Relaxed crystal structures

Ag2Ga2TeSe3 (C2), relaxed in r2SCAN+rVV10:
{"group": "C2", "cell": {"a": 12.629, "b": 6.01, "c": 6.144, "beta": 117.71}, "sites": [["Ag", "4c", 0.1343, 0, 0.8754], ["Ga", "4c", 0.1276, 0.4748, 0.3867], ["Te", "2a", 0, 0.7146, 0], ["Se", "2b", 0, 0.2561, 0.5], ["Se", "4c", 0.251, 0.2306, 0.286]]}

Cu2BeSiTe4 (Pc), relaxed in r2SCAN+rVV10:
{"group": "Pn", "cell": {"a": 8.243, "b": 7.064, "c": 6.785, "beta": 89.92}, "sites": [["Cu", "2a", 0.25, 0.3362, 0], ["Cu", "2a", -0.0012, 0.8401, -0.0013], ["Be", "2a", 0.7475, 0.3247, -0.0047], ["Si", "2a", 0.5007, 0.8278, -0.0044], ["Te", "2a", 0.2514, 0.3476, 0.3749], ["Te", "2a", 0.7486, 0.329, 0.3584], ["Te", "2a", 0.0048, 0.8321, 0.3741], ["Te", "2a", 0.4936, 0.821, 0.3719]]}

ZnBe3Te4 (P63mc), relaxed in r2SCAN+rVV10:
{"group": "P6_3mc", "cell": {"a": 8.103, "c": 6.687}, "sites": [["Zn", "2b", "1/3", "2/3", 0], ["Be", "6c", 0.8356, 0.1644, -0.0044], ["Te", "2b", "1/3", "2/3", 0.3904], ["Te", "6c", 0.8402, 0.1598, 0.3629]]}
